Relaxed structures from a DFT study of interstitial K in GaAlAs2 (P-4m2)

They can include metastable forms and reference structures, such as a clean host or a free molecule. Learned potentials proposed many of the starting structures, and made any amorphous part.

A periodic cell (Al12As24Ga12K, charge +1), relaxed in HSE06:
49
Lattice="-4.0142 -8.0284 -5.6691 4.0142 -8.0284 5.6691 -8.0284 4.0142 5.6691" pbc="T T T"
Al -6.029 -6.08 -2.869
Al -1.999 -10.248 -2.689
Al -1.993 -5.851 -2.699
As -5.854 -4.029 -1.548
As -6.001 -8.06 -1.439
As -1.999 -8.042 -1.378
As -2.025 -12.196 -1.336
As -1.981 -3.904 -1.34
Ga -7.792 -4.04 -0.177
Ga -4.015 -8.045 0.01
Ga -3.991 -4.023 0.055
As -0.022 -14.049 1.407
As -4.019 -10.056 1.408
As -0.003 -10.046 1.375
As -7.972 -6.088 1.416
As -4.005 -6.045 1.425
As -0.01 -6.041 1.402
K -10.02 -4.043 1.373
As -0.034 -2.057 1.428
As -7.976 -1.99 1.405
As -4.021 -2.012 1.435
Al -6.029 -10.049 2.797
Al -1.997 -10.016 2.781
Al -5.997 -6.055 2.846
Al -2.001 -6.034 2.829
Al -6.009 -2.007 2.849
Al -2.02 -2.043 2.843
As -6.022 -12.076 4.146
As 1.842 -8.051 4.126
As -6.026 -8.068 4.233
As -2.033 -8.044 4.218
As -6.022 -4.032 4.221
As -2.025 -4.043 4.244
As -6.006 -0.009 4.251
Ga 3.796 -8.059 5.485
Ga -4.023 -8.038 5.645
Ga -3.989 -0.037 5.65
Ga -0.067 -8.056 5.671
Ga -8.009 -8.046 5.67
Ga -8.003 -4.021 5.661
Ga -4.03 -4.043 5.654
Ga -0.053 -4.05 5.697
Ga -7.981 -0.025 5.689
As -0.017 -6.062 7.087
As -4.022 -6.047 7.06
As -4.012 -2.035 7.058
Al -6.033 -6.046 8.435
Al -6.026 -2.022 8.438
Al -2.025 -6.071 8.47

A periodic cell (Al12As24Ga12K, net moment 1 μB), relaxed in HSE06:
49
Lattice="-4.0142 -8.0284 -5.6691 4.0142 -8.0284 5.6691 -8.0284 4.0142 5.6691" pbc="T T T"
Al -1.996 -10.043 -2.761
Al -6.013 -6 -2.788
Al -2.003 -6.03 -2.765
As -2.041 -12.074 -1.4
As -5.984 -8.013 -1.415
As -2.008 -8.036 -1.37
As -5.976 -4.005 -1.361
As -1.938 -3.985 -1.423
K -9.111 -4.036 -0.319
Ga -8.008 -7.919 -0.055
Ga -0.043 -12.069 0.031
Ga -3.91 -3.994 -0.002
Ga 0.022 -3.994 0.049
Ga -4.009 -8.041 0.055
Ga -0.003 -8.036 0.058
Ga -6.652 -4.022 1.11
As -0.036 -10.06 1.442
As -4.011 -6.018 1.449
As -0.008 -6.013 1.448
As 0.02 -1.976 1.447
As -0.001 -14.069 1.455
As -4.047 -10.057 1.462
As -4.022 -2.002 1.485
As -7.93 -6.151 1.628
As -7.937 -1.904 1.624
Al -6.175 -10.025 2.683
Al 1.989 -10.007 2.833
Al 2.007 -6.046 2.844
Al -2.023 -10.053 2.876
Al -2.011 -6.018 2.861
Al -1.987 -2.001 2.867
Al -5.932 -6.147 2.994
Al -5.948 -1.907 3.016
As -2.075 -8.041 4.25
As -6.073 -8.196 4.279
As 1.748 -8.03 4.287
As -6.047 -4.036 4.274
As -2.029 -4.013 4.262
As -6.019 0.163 4.287
Ga -4.072 -8.149 5.624
Ga 3.751 -8.023 5.667
Ga -4.04 -4.019 5.688
Ga -0.028 -4.025 5.696
Ga -0.159 -8.013 5.756
As -4.138 -6.138 6.947
As -4.125 -1.899 6.938
As -0.041 -5.996 7.158
Al -2.173 -6.028 8.367
As -3.208 -4.01 9.137

A periodic cell (Al12As24Ga12K, charge -1), relaxed in HSE06:
49
Lattice="-4.0142 -8.0284 -5.6691 4.0142 -8.0284 5.6691 -8.0284 4.0142 5.6691" pbc="T T T"
Al -6.026 -5.981 -2.793
Al -2.013 -5.998 -2.755
Al -2.008 -10.081 -2.748
As -2.078 -12.09 -1.363
As -6.016 -7.999 -1.407
As -2.02 -8.038 -1.385
As -6.022 -4.003 -1.381
As -1.984 -3.98 -1.387
K -9.096 -3.981 -0.229
Ga -0.06 -12.082 0.043
Ga -4.021 -8.042 0.043
Ga -8.044 -7.925 -0.026
Ga -3.974 -3.982 0.015
Ga -0.025 -8.036 0.075
Ga -0.009 -3.994 0.058
Ga -6.549 -4.011 1.209
As -0.048 -10.062 1.446
As -4.034 -6.03 1.446
As -0.015 -14.086 1.461
As -4.073 -10.053 1.462
As -0.037 -6.011 1.465
As -4.044 -1.976 1.491
As -0.005 -1.986 1.473
As -7.995 -6.181 1.633
As -7.987 -1.85 1.641
Al -6.184 -10.018 2.711
Al 1.98 -10.024 2.839
Al -2.037 -10.078 2.865
Al -2.045 -6.029 2.87
Al 1.991 -6.041 2.85
Al -2.018 -1.991 2.876
Al -5.983 -6.114 2.971
Al -5.99 -1.929 3.006
As -6.093 -8.167 4.281
As -2.1 -8.06 4.25
As 1.749 -8.034 4.282
As -6.073 -4.036 4.313
As -2.062 -4.013 4.266
As -6.044 0.136 4.301
Ga -4.102 -8.133 5.644
Ga -0.171 -8.011 5.746
Ga 3.752 -8.041 5.678
Ga -4.064 -4.021 5.717
Ga -0.069 -4.034 5.717
As -4.138 -6.129 6.964
As -4.132 -1.905 6.957
As -0.065 -6.009 7.165
Al -2.178 -6.044 8.402
As -3.182 -4.018 9.169

A periodic cell (Al12As24Ga12K, charge +1), relaxed in DD-RSH-CAM:
49
Lattice="-4.0142 -8.0284 -5.6691 4.0142 -8.0284 5.6691 -8.0284 4.0142 5.6691" pbc="T T T"
Al -6.03 -6.081 -2.87
Al -2 -10.246 -2.689
Al -1.991 -5.852 -2.699
As -5.85 -4.03 -1.558
As -5.999 -8.059 -1.443
As -2 -8.042 -1.383
As -2.024 -12.197 -1.339
As -1.979 -3.903 -1.344
Ga -7.788 -4.042 -0.178
Ga -4.016 -8.047 0.012
Ga -3.991 -4.022 0.054
As -0.021 -14.056 1.414
As -4.02 -10.058 1.417
As -0.004 -10.045 1.375
As -7.973 -6.086 1.423
As -4.005 -6.044 1.429
As -0.011 -6.042 1.41
K -10.019 -4.043 1.372
As -0.032 -2.051 1.431
As -7.978 -1.992 1.407
As -4.021 -2.014 1.444
Al -6.031 -10.052 2.8
Al -1.995 -10.015 2.781
Al -5.995 -6.055 2.846
Al -2.003 -6.034 2.83
Al -6.012 -2.007 2.85
Al -2.018 -2.042 2.843
As -6.02 -12.075 4.15
As 1.837 -8.051 4.117
As -6.028 -8.069 4.227
As -2.032 -8.044 4.214
As -6.02 -4.032 4.215
As -2.027 -4.042 4.238
As -6.007 -0.008 4.246
Ga 3.793 -8.057 5.482
Ga -4.024 -8.038 5.644
Ga -3.988 -0.033 5.648
Ga -8.008 -8.05 5.672
Ga -0.067 -8.057 5.673
Ga -8.001 -4.019 5.659
Ga -4.029 -4.045 5.656
Ga -0.055 -4.047 5.696
Ga -7.979 -0.024 5.691
As -4.021 -6.05 7.069
As -0.017 -6.059 7.09
As -4.011 -2.033 7.06
Al -6.035 -6.047 8.434
Al -6.024 -2.021 8.436
Al -2.023 -6.068 8.472

A periodic cell (Al12As24Ga12K, net moment 1 μB), relaxed in DD-RSH-CAM:
49
Lattice="-4.0142 -8.0284 -5.6691 4.0142 -8.0284 5.6691 -8.0284 4.0142 5.6691" pbc="T T T"
Al -1.997 -10.042 -2.76
Al -6.014 -5.999 -2.786
Al -2.001 -6.032 -2.765
As -2.039 -12.073 -1.406
As -5.979 -8.014 -1.421
As -2.008 -8.036 -1.374
As -5.99 -4.005 -1.363
As -1.935 -3.985 -1.431
K -9.112 -4.036 -0.322
Ga -8.007 -7.91 -0.057
Ga -0.045 -12.07 0.033
Ga -3.912 -3.992 -0.008
Ga -4.008 -8.044 0.057
Ga -0.002 -8.035 0.057
Ga 0.022 -3.997 0.05
Ga -6.647 -4.021 1.114
As -0.037 -10.059 1.446
As 0 -14.07 1.465
As -4.045 -10.06 1.469
As -4.015 -6.014 1.45
As -0.009 -6.015 1.456
As -4.024 -2.006 1.492
As 0.022 -1.975 1.451
As -7.931 -6.144 1.633
As -7.938 -1.909 1.625
Al -6.172 -10.027 2.681
Al 1.989 -10.007 2.832
Al 2.01 -6.046 2.844
Al -2.023 -10.053 2.878
Al -2.014 -6.017 2.86
Al -1.985 -2.002 2.866
Al -5.93 -6.151 2.997
Al -5.949 -1.903 3.021
As -2.073 -8.04 4.243
As -6.077 -8.201 4.274
As 1.747 -8.03 4.28
As -6.044 -4.037 4.267
As -2.033 -4.012 4.256
As -6.021 0.169 4.283
Ga -4.073 -8.156 5.621
Ga 3.749 -8.021 5.67
Ga -4.039 -4.021 5.692
Ga -0.028 -4.023 5.693
Ga -0.16 -8.014 5.76
As -4.125 -1.894 6.941
As -4.138 -6.144 6.952
As -0.038 -5.992 7.161
Al -2.169 -6.026 8.366
As -3.209 -4.01 9.132

A periodic cell (Al12As24Ga12K, charge -1), relaxed in DD-RSH-CAM:
49
Lattice="-4.0142 -8.0284 -5.6691 4.0142 -8.0284 5.6691 -8.0284 4.0142 5.6691" pbc="T T T"
Al -6.027 -5.979 -2.791
Al -2.012 -6.001 -2.754
Al -2.01 -10.078 -2.747
As -2.076 -12.089 -1.369
As -6.011 -7.999 -1.414
As -2.02 -8.037 -1.388
As -6.038 -4.003 -1.381
As -1.983 -3.98 -1.395
K -9.099 -3.981 -0.235
Ga -0.062 -12.084 0.046
Ga -4.019 -8.045 0.046
Ga -8.041 -7.914 -0.029
Ga -3.978 -3.98 0.011
Ga -0.023 -8.034 0.075
Ga -0.011 -3.996 0.059
Ga -6.551 -4.01 1.211
As -4.037 -6.026 1.447
As -0.013 -14.088 1.471
As -4.07 -10.056 1.468
As -0.049 -10.061 1.45
As -0.038 -6.012 1.474
As -4.045 -1.98 1.499
As -0.003 -1.986 1.476
As -7.994 -6.172 1.638
As -7.985 -1.858 1.643
Al -6.181 -10.021 2.709
Al 1.98 -10.024 2.836
Al 1.993 -6.04 2.85
Al -2.037 -10.079 2.867
Al -2.048 -6.028 2.869
Al -2.016 -1.992 2.876
Al -5.98 -6.119 2.976
Al -5.989 -1.926 3.013
As -2.097 -8.059 4.243
As -6.097 -8.173 4.276
As 1.748 -8.034 4.275
As -6.07 -4.037 4.305
As -2.066 -4.013 4.26
As -6.046 0.142 4.298
Ga -4.102 -8.142 5.639
Ga -0.171 -8.011 5.748
Ga 3.751 -8.04 5.681
Ga -4.063 -4.022 5.721
Ga -0.07 -4.032 5.714
As -4.136 -6.137 6.968
As -4.132 -1.898 6.959
As -0.062 -6.006 7.168
Al -2.174 -6.042 8.401
As -3.184 -4.018 9.164
